Relaxed point defects in Zr (P63/mmc)

Each is one defect in a periodic cell, named by the atoms that it adds and removes. Nearby atoms may have rearranged, and its site needn't be the most stable one. Unless it was free, the lattice is the bulk crystal's, which may come from another functional.

Sb in place of one Zr atom (SbZr47), relaxed in r2SCAN:
48
Lattice="0 0 10.3051 9.7365 5.6214 0 -9.7365 5.6214 0" pbc="T T T"
Zr -3.2 1.913 1.288
Sb 0 1.874 1.288
Zr 3.2 1.913 1.288
Zr -1.634 4.626 1.288
Zr 1.634 4.626 1.288
Zr -4.895 4.7 1.288
Zr 4.895 4.7 1.288
Zr -3.246 7.495 1.288
Zr 0 7.464 1.288
Zr 3.246 7.495 1.288
Zr -1.566 10.326 1.288
Zr 1.566 10.326 1.288
Zr -1.593 0.954 3.861
Zr 1.593 0.954 3.861
Zr 0 3.713 3.861
Zr -3.291 3.774 3.888
Zr 3.291 3.774 3.888
Zr -1.628 6.517 3.859
Zr 1.628 6.517 3.859
Zr -4.902 6.584 3.859
Zr 4.902 6.584 3.859
Zr 0 9.316 3.888
Zr -3.207 9.385 3.859
Zr 3.207 9.385 3.859
Zr -3.229 1.872 6.441
Zr 0 1.874 6.441
Zr 3.229 1.872 6.441
Zr -8.12 4.7 6.441
Zr -4.902 4.704 6.441
Zr -1.613 4.671 6.441
Zr 1.613 4.671 6.441
Zr 4.902 4.704 6.441
Zr 8.12 4.7 6.441
Zr -3.246 7.495 6.441
Zr 0 7.457 6.441
Zr 3.246 7.495 6.441
Zr -1.593 0.954 9.02
Zr 1.593 0.954 9.02
Zr 0 3.713 9.02
Zr -3.291 3.774 8.994
Zr 3.291 3.774 8.994
Zr -1.628 6.517 9.022
Zr 1.628 6.517 9.022
Zr -4.902 6.584 9.022
Zr 4.902 6.584 9.022
Zr 0 9.316 8.994
Zr -3.207 9.385 9.022
Zr 3.207 9.385 9.022
